Relaxed surfaces of Na2Ti3O7 (P21/m)

Miller indices refer to the conventional cell with roughly a = 9.1 Å, b = 3.8 Å, c = 8.6 Å, beta = 101.6°. A slab's termination, or an adsorbate's site, needn't be the most stable one. Unless it was free, the lattice is the bulk crystal's, which may come from another functional.

A (001) slab (8 Na, 28 O and 12 Ti atoms), relaxed in r2SCAN:
48
Lattice="3.7848 0 0 0 9.1355 0 0 0 31.5851" pbc="T T F"
Na 0.946 8.555 7.693
O 2.839 6.921 7.894
O 2.839 0.289 8.87
Na 0.946 4.835 9.053
Ti 2.839 7.415 9.538
O 2.839 3.104 9.775
O 0.946 7.609 9.967
Ti 2.839 1.351 10.305
O 2.839 5.672 10.369
O 0.946 1.192 10.861
Ti 2.839 4.214 11.383
O 2.839 8.596 11.473
O 0.946 4.016 11.74
Ti 0.946 8.37 11.853
O 2.839 2.281 12.301
Ti 0.946 2.124 12.828
O 0.946 6.911 12.861
O 2.839 4.969 13.272
O 0.946 0.402 13.429
Ti 0.946 5.14 13.707
Na 2.839 7.697 14.25
O 0.946 3.129 14.321
O 0.946 5.669 15.343
Na 0.946 1.177 15.781
Na 2.839 4.058 15.804
O 2.839 8.702 16.242
O 2.839 2.105 17.264
Na 0.946 6.673 17.335
Ti 2.839 0.095 17.878
O 2.839 4.833 18.157
O 0.946 0.266 18.313
O 2.839 7.46 18.724
Ti 2.839 3.11 18.757
O 0.946 2.954 19.284
Ti 2.839 6 19.732
O 2.839 1.219 19.845
O 0.946 5.774 20.112
Ti 0.946 1.021 20.202
O 2.839 4.042 20.724
O 0.946 8.698 21.216
Ti 0.946 3.884 21.28
O 2.839 6.761 21.618
O 0.946 2.131 21.81
Ti 0.946 6.956 22.047
Na 2.839 0.4 22.532
O 0.946 4.946 22.715
O 0.946 7.449 23.691
Na 2.839 5.816 23.893

A (001) slab (8 Na, 28 O and 12 Ti atoms), relaxed in r2SCAN with the first 22 atoms held:
48
Lattice="3.7848 0 0 0 9.1355 0 0 0 31.1117" pbc="T T F"
O 0.946 4.024 11.733
Ti 0.946 8.376 11.865
O 2.839 2.292 12.317
Ti 0.946 2.138 12.84
O 0.946 6.916 12.86
O 2.839 4.983 13.251
O 0.946 0.411 13.439
Ti 0.946 5.14 13.695
O 0.946 3.145 14.331
Na 2.839 7.663 14.271
O 0.946 5.685 15.328
Na 0.946 1.169 15.784
Na 2.839 4.065 15.802
O 2.839 8.685 16.257
O 2.839 2.09 17.254
Na 0.946 6.707 17.314
Ti 2.839 0.095 17.89
O 2.839 4.824 18.146
O 0.946 0.251 18.334
Ti 2.839 3.097 18.745
O 2.839 7.454 18.726
O 0.946 2.943 19.268
Na 2.839 2.284 7.544
Na 0.946 8.348 7.521
O 2.839 6.92 7.907
O 2.839 0.355 8.848
Na 0.946 5.078 9.059
Ti 2.839 7.465 9.546
O 2.839 3.08 9.735
O 0.946 7.623 9.939
Ti 2.839 1.354 10.369
O 2.839 5.7 10.374
O 0.946 1.198 10.87
Ti 2.839 4.246 11.405
O 2.839 8.6 11.449
O 2.839 1.203 19.808
Ti 2.839 6.012 19.775
O 0.946 5.759 20.088
Ti 0.946 0.997 20.269
O 2.839 4.028 20.699
O 0.946 8.6 21.147
Ti 0.946 3.868 21.256
O 2.839 6.759 21.601
O 0.946 2.115 21.794
Ti 0.946 6.835 22.16
O 0.946 4.992 22.644
Na 2.839 0.103 22.942
O 0.946 7.893 23.533

A (100) slab (8 Na, 28 O and 12 Ti atoms), relaxed in r2SCAN:
48
Lattice="3.7848 0 0 0 8.5534 0 0 0 32.0368" pbc="T T F"
O 2.839 6.018 7.396
Na 0.946 4.652 7.599
O 0.946 2.499 8.412
O 2.839 0.32 8.472
Ti 0.946 0.831 8.801
Ti 2.839 6.828 8.876
O 0.946 7.242 9.273
O 2.839 5.106 9.898
Na 2.839 2.816 9.992
O 0.946 1.049 10.672
O 2.839 7.475 11.166
Ti 0.946 7.867 11.41
Ti 2.839 5.385 11.661
O 0.946 5.871 11.93
O 2.839 3.715 12.373
Na 0.946 2.076 12.929
O 0.946 8.195 13.193
O 2.839 6.094 13.769
Ti 0.946 6.42 14.074
Ti 2.839 3.934 14.419
O 0.946 4.414 14.388
O 2.839 2.227 14.647
Na 2.839 0.086 15.283
O 0.946 7.125 15.685
O 2.839 4.391 16.351
Na 0.946 2.877 16.754
O 0.946 0.735 17.39
O 2.839 7.102 17.648
Ti 0.946 7.582 17.618
Ti 2.839 5.096 17.963
O 0.946 5.422 18.267
O 2.839 3.321 18.844
Na 2.839 0.886 19.108
O 0.946 7.8 19.663
O 2.839 5.645 20.107
Ti 0.946 6.131 20.375
Ti 2.839 3.649 20.626
O 0.946 4.041 20.87
O 2.839 1.914 21.365
Na 0.946 0.147 22.045
O 0.946 6.41 22.138
O 2.839 4.274 22.764
Ti 2.839 2.131 23.236
Ti 0.946 4.688 23.161
O 2.839 0.463 23.624
O 0.946 2.642 23.565
Na 2.839 6.864 24.438
O 0.946 5.498 24.641
